Relaxed structures: CaPd4Sn2

In CaPd4Sn2, one Pd atom in 16 was replaced by Li, Cu or Cd. All runs used one cell of 28 atoms, in which the atoms and the lattice relaxed.

CaPd4Sn2 (I4/mcm), relaxed in r2SCAN:
{"group": "I4/mcm", "cell": {"a": 7.99, "c": 8.588}, "sites": [["Ca", "4a", 0, 0, 0.25], ["Pd", "16l", 0.1464, 0.3536, 0.3371], ["Sn", "8h", 0.1524, 0.3476, 0]]}

CaPd4Sn2 (I4/mcm), relaxed in PBEsol:
{"group": "I4/mcm", "cell": {"a": 7.938, "c": 8.533}, "sites": [["Ca", "4a", 0, 0, 0.25], ["Pd", "16l", 0.1462, 0.3538, 0.3367], ["Sn", "8h", 0.1525, 0.3475, 0]]}

CaPd4Sn2 (I4/mcm), relaxed in HSE06:
{"group": "I4/mcm", "cell": {"a": 7.982, "c": 8.611}, "sites": [["Ca", "4a", 0, 0, 0.25], ["Pd", "16l", 0.1467, 0.3533, 0.3376], ["Sn", "8h", 0.1519, 0.3481, 0]]}

CaPd4Sn2 (I4/mcm), relaxed in HISS:
{"group": "I4/mcm", "cell": {"a": 7.96, "c": 8.612}, "sites": [["Ca", "4a", 0, 0, 0.25], ["Pd", "16l", 0.1468, 0.3532, 0.338], ["Sn", "8h", 0.1515, 0.3485, 0]]}

Li substituting for Pd in CaPd4Sn2 (I4/mcm), 1 in 16, relaxed in r2SCAN:
28
Lattice="0.0054 8.0222 0.0061 8.0222 0.0054 0.0061 -0.0071 -0.0071 -8.5079" pbc="T T T"
Sn 6.776 2.768 -8.489
Li 5.096 1.087 -7.068
Pd 1.141 2.857 -7.075
Pd 6.871 5.155 -7.069
Pd 2.854 6.862 -7.142
Ca 3.992 4.089 -6.344
Ca 0.081 8.001 -6.344
Pd 2.914 1.208 -5.695
Pd 6.716 2.707 -5.71
Pd 5.221 6.927 -5.688
Pd 1.224 5.232 -5.635
Sn 1.194 2.802 -4.284
Sn 6.815 5.208 -4.277
Sn 5.202 1.194 -4.167
Sn 2.834 6.842 -4.246
Pd 2.81 1.227 -2.871
Pd 6.819 2.81 -2.895
Pd 1.204 5.213 -2.877
Pd 5.241 6.823 -2.865
Ca 8.01 0.005 -2.098
Ca 4.013 4.002 -2.098
Pd 1.117 2.872 -1.392
Pd 6.886 5.131 -1.386
Pd 2.868 6.877 -1.409
Pd 5.152 1.143 -1.259
Sn 2.725 1.264 -0.023
Sn 1.24 5.248 -0.006
Sn 5.277 6.739 -0.017

Li substituting for Pd in CaPd4Sn2 (I4/mcm), 1 in 16, relaxed in PBEsol:
28
Lattice="0.0122 7.9683 0.0048 7.9683 0.0122 0.0048 -0.0058 -0.0058 -8.4536" pbc="T T T"
Sn 6.728 2.75 -8.439
Pd 2.845 6.823 -7.094
Li 5.066 1.088 -7.027
Pd 1.128 2.846 -7.029
Pd 6.836 5.118 -7.024
Ca 3.969 4.066 -6.303
Ca 0.088 7.947 -6.303
Pd 2.895 1.204 -5.662
Pd 6.676 2.698 -5.671
Pd 5.195 6.886 -5.657
Pd 1.223 5.201 -5.603
Sn 1.185 2.787 -4.257
Sn 6.777 5.175 -4.252
Sn 2.823 6.801 -4.221
Sn 5.167 1.189 -4.142
Pd 2.787 1.221 -2.85
Pd 6.773 2.795 -2.87
Pd 1.205 5.183 -2.857
Pd 5.211 6.778 -2.846
Ca 7.958 0.011 -2.086
Ca 3.989 3.98 -2.086
Pd 1.11 2.861 -1.388
Pd 6.851 5.1 -1.383
Pd 2.861 6.839 -1.403
Pd 5.111 1.133 -1.267
Sn 2.706 1.258 -0.02
Sn 1.24 5.218 -0.008
Sn 5.249 6.697 -0.015

Li substituting for Pd in CaPd4Sn2 (I4/mcm), 1 in 16, relaxed in HSE06:
28
Lattice="-0.0072 8.0154 0.0004 8.0154 -0.0072 0.0004 -0.0011 -0.0011 -8.5293" pbc="T T T"
Sn 6.785 2.774 -8.52
Pd 2.847 6.858 -7.169
Li 5.095 1.084 -7.091
Pd 1.136 2.842 -7.095
Pd 6.846 5.14 -7.095
Ca 3.984 4.091 -6.376
Ca 0.079 7.995 -6.376
Pd 2.935 1.219 -5.709
Pd 6.695 2.684 -5.727
Pd 1.216 5.227 -5.659
Pd 5.223 6.94 -5.708
Sn 1.188 2.799 -4.302
Sn 6.803 5.193 -4.301
Sn 2.827 6.838 -4.265
Sn 5.195 1.184 -4.155
Pd 2.798 1.219 -2.884
Pd 6.816 2.805 -2.909
Pd 1.194 5.205 -2.902
Pd 5.223 6.802 -2.883
Ca 8.004 -0.007 -2.114
Ca 4.004 3.992 -2.114
Pd 1.128 2.872 -1.392
Pd 6.877 5.132 -1.392
Pd 2.851 6.862 -1.415
Pd 5.149 1.138 -1.255
Sn 2.72 1.253 -0.028
Sn 1.224 5.236 -0.008
Sn 5.257 6.724 -0.028

Cu substituting for Pd in CaPd4Sn2 (I4/mcm), 1 in 16, relaxed in r2SCAN:
28
Lattice="0.0425 8.0072 -0.0161 8.0072 0.0425 -0.0161 0.0175 0.0175 -8.5129" pbc="T T T"
Sn 2.792 1.259 -8.519
Sn 6.816 2.834 -8.522
Sn 1.263 5.245 -8.523
Sn 5.283 6.816 -8.535
Cu 5.189 1.207 -7.169
Pd 1.165 2.839 -7.09
Pd 6.864 5.19 -7.106
Pd 2.867 6.85 -7.141
Ca 4.031 4.087 -6.401
Ca 0.105 8.013 -6.401
Pd 2.998 1.239 -5.707
Pd 6.741 2.758 -5.714
Pd 1.232 5.214 -5.656
Pd 5.264 7.023 -5.723
Sn 1.23 2.787 -4.297
Sn 6.812 5.255 -4.313
Sn 2.841 6.824 -4.281
Sn 5.234 1.251 -4.178
Pd 2.821 1.188 -2.883
Pd 6.858 2.875 -2.899
Pd 1.211 5.193 -2.893
Pd 5.213 6.846 -2.899
Ca 8.047 8.047 -2.16
Ca 4.022 4.022 -2.144
Pd 1.186 2.861 -1.389
Pd 6.886 5.211 -1.405
Pd 2.868 6.851 -1.407
Pd 5.181 1.198 -1.319

Cu substituting for Pd in CaPd4Sn2 (I4/mcm), 1 in 16, relaxed in PBEsol:
28
Lattice="0.0549 7.951 -0.0124 7.951 0.0549 -0.0124 0.0136 0.0136 -8.4654" pbc="T T T"
Sn 2.773 1.247 -8.468
Sn 6.769 2.821 -8.471
Sn 5.25 6.776 -8.48
Cu 5.157 1.209 -7.122
Pd 6.828 5.164 -7.059
Pd 2.85 6.798 -7.097
Pd 1.161 2.825 -7.047
Ca 4.008 4.058 -6.363
Ca 0.11 7.956 -6.363
Pd 2.973 1.22 -5.676
Pd 6.706 2.758 -5.675
Pd 5.222 6.976 -5.689
Pd 1.227 5.175 -5.619
Sn 1.227 2.764 -4.27
Sn 6.767 5.23 -4.282
Sn 2.828 6.776 -4.252
Sn 5.201 1.253 -4.157
Pd 2.812 1.18 -2.859
Pd 6.814 2.866 -2.875
Pd 1.207 5.155 -2.869
Pd 5.183 6.815 -2.871
Ca 3.998 4 -2.129
Ca 8.003 8.001 -2.142
Pd 1.178 2.839 -1.385
Pd 6.842 5.18 -1.398
Pd 2.857 6.805 -1.399
Pd 5.147 1.199 -1.315
Sn 1.243 5.191 -0.01

Cu substituting for Pd in CaPd4Sn2 (I4/mcm), 1 in 16, relaxed in HSE06:
28
Lattice="0.022 8.0038 -0.0194 8.0038 0.022 -0.0194 0.0209 0.0209 -8.5364" pbc="T T T"
Sn 6.82 2.829 -8.556
Sn 1.251 5.242 -8.551
Cu 5.184 1.193 -7.191
Pd 2.856 6.847 -7.169
Pd 1.156 2.829 -7.115
Pd 6.842 5.169 -7.135
Ca 4.017 4.084 -6.418
Ca 0.094 8.008 -6.418
Pd 2.988 1.243 -5.718
Pd 6.732 2.741 -5.722
Pd 1.22 5.211 -5.677
Pd 5.256 7.001 -5.738
Sn 1.219 2.79 -4.312
Sn 6.803 5.232 -4.331
Sn 2.831 6.822 -4.297
Sn 5.222 1.231 -4.183
Pd 2.808 1.187 -2.898
Pd 6.847 2.856 -2.91
Pd 1.201 5.191 -2.912
Pd 5.2 6.821 -2.917
Ca 4.014 4.009 -2.152
Ca 8.022 8.027 -2.171
Pd 1.187 2.863 -1.392
Pd 6.876 5.2 -1.411
Pd 2.854 6.845 -1.414
Pd 5.172 1.181 -1.321
Sn 2.76 1.231 -0.013
Sn 5.244 6.773 -0.033

Cd substituting for Pd in CaPd4Sn2 (I4/mcm), 1 in 16, relaxed in r2SCAN:
28
Lattice="-0.0606 8.0703 -0.0235 8.0703 -0.0606 -0.0235 0.0257 0.0257 -8.5544" pbc="T T T"
Sn 1.259 5.324 -8.561
Cd 5.162 1.096 -7.152
Pd 1.091 2.861 -7.153
Pd 6.866 5.096 -7.177
Pd 2.885 6.95 -7.174
Ca 3.976 4.147 -6.373
Ca 0.082 8.041 -6.373
Pd 2.881 1.294 -5.69
Pd 6.77 2.705 -5.694
Pd 1.2 5.265 -5.732
Pd 5.299 6.886 -5.713
Sn 1.171 2.852 -4.31
Sn 6.857 5.176 -4.333
Sn 2.829 6.895 -4.326
Sn 5.212 1.146 -4.141
Pd 1.213 5.278 -2.959
Pd 2.755 1.21 -2.897
Pd 6.847 2.781 -2.899
Pd 5.215 6.76 -2.921
Ca 8.046 -0.046 -2.169
Ca 4.02 3.981 -2.169
Pd 6.978 5.176 -1.465
Pd 1.171 2.973 -1.441
Pd 2.845 6.911 -1.438
Pd 5.148 1.083 -1.327
Sn 2.607 1.225 -0.075
Sn 6.858 2.792 -0.105
Sn 5.23 6.612 -0.098

Cd substituting for Pd in CaPd4Sn2 (I4/mcm), 1 in 16, relaxed in PBEsol:
28
Lattice="-0.0362 8.0028 -0.017 8.0028 -0.0362 -0.017 0.0187 0.0187 -8.5216" pbc="T T T"
Sn 1.262 5.281 -8.525
Cd 5.118 1.099 -7.122
Pd 1.084 2.855 -7.12
Pd 6.838 5.067 -7.137
Pd 2.875 6.895 -7.144
Ca 3.956 4.109 -6.341
Ca 0.089 7.975 -6.341
Pd 2.848 1.271 -5.667
Pd 6.721 2.701 -5.665
Pd 1.208 5.227 -5.698
Pd 5.254 6.831 -5.684
Sn 1.165 2.832 -4.29
Sn 6.815 5.148 -4.307
Sn 2.823 6.842 -4.299
Sn 5.171 1.151 -4.127
Pd 2.743 1.21 -2.88
Pd 6.792 2.772 -2.879
Pd 1.219 5.239 -2.934
Pd 5.194 6.726 -2.897
Ca 7.982 -0.025 -2.155
Ca 3.995 3.962 -2.155
Pd 6.933 5.14 -1.453
Pd 1.156 2.95 -1.436
Pd 2.845 6.864 -1.431
Pd 5.101 1.081 -1.322
Sn 2.589 1.221 -0.067
Sn 6.798 2.779 -0.097
Sn 5.204 6.572 -0.084

Cd substituting for Pd in CaPd4Sn2 (I4/mcm), 1 in 16, relaxed in HSE06:
28
Lattice="-0.0731 8.0661 -0.0307 8.0661 -0.0731 -0.0307 0.0332 0.0332 -8.5773" pbc="T T T"
Sn 1.254 5.324 -8.584
Cd 5.167 1.097 -7.184
Pd 1.087 2.841 -7.18
Pd 6.837 5.084 -7.211
Pd 2.884 6.953 -7.2
Ca 3.968 4.153 -6.397
Ca 0.083 8.038 -6.397
Pd 1.19 5.259 -5.763
Pd 2.9 1.31 -5.7
Pd 6.764 2.695 -5.703
Pd 5.306 6.897 -5.731
Sn 6.848 5.164 -4.356
Sn 1.167 2.851 -4.326
Sn 2.821 6.891 -4.348
Sn 5.208 1.139 -4.148
Pd 1.203 5.273 -2.988
Pd 2.742 1.196 -2.91
Pd 6.845 2.775 -2.909
Pd 5.193 6.739 -2.941
Ca 8.038 -0.053 -2.189
Ca 4.016 3.968 -2.189
Pd 6.974 5.181 -1.473
Pd 1.185 2.978 -1.442
Pd 2.826 6.896 -1.44
Pd 5.148 1.078 -1.334
Sn 2.603 1.216 -0.086
Sn 6.863 2.794 -0.122
Sn 5.212 6.599 -0.116

Cd substituting for Pd in CaPd4Sn2 (I4/mcm), 1 in 16, relaxed in HISS:
28
Lattice="-0.0854 8.0467 -0.0346 8.0467 -0.0854 -0.0346 0.0373 0.0373 -8.5707" pbc="T T T"
Sn 1.252 5.318 -8.576
Cd 5.147 1.081 -7.186
Pd 1.071 2.834 -7.178
Pd 6.814 5.052 -7.212
Pd 2.881 6.947 -7.196
Ca 3.954 4.147 -6.403
Ca 0.081 8.02 -6.403
Pd 1.186 5.252 -5.764
Pd 2.895 1.327 -5.695
Pd 6.735 2.669 -5.699
Pd 5.307 6.876 -5.73
Sn 6.833 5.133 -4.358
Sn 2.815 6.881 -4.352
Sn 1.153 2.852 -4.324
Sn 5.185 1.119 -4.146
Pd 1.2 5.266 -2.994
Pd 2.719 1.193 -2.912
Pd 6.82 2.754 -2.911
Pd 5.173 6.7 -2.946
Ca 8.016 -0.064 -2.192
Ca 4.003 3.95 -2.192
Pd 6.96 5.157 -1.473
Pd 1.176 2.979 -1.438
Pd 2.816 6.882 -1.435
Pd 5.126 1.06 -1.337
Sn 2.59 1.219 -0.088
Sn 6.838 2.772 -0.128
Sn 5.199 6.57 -0.122
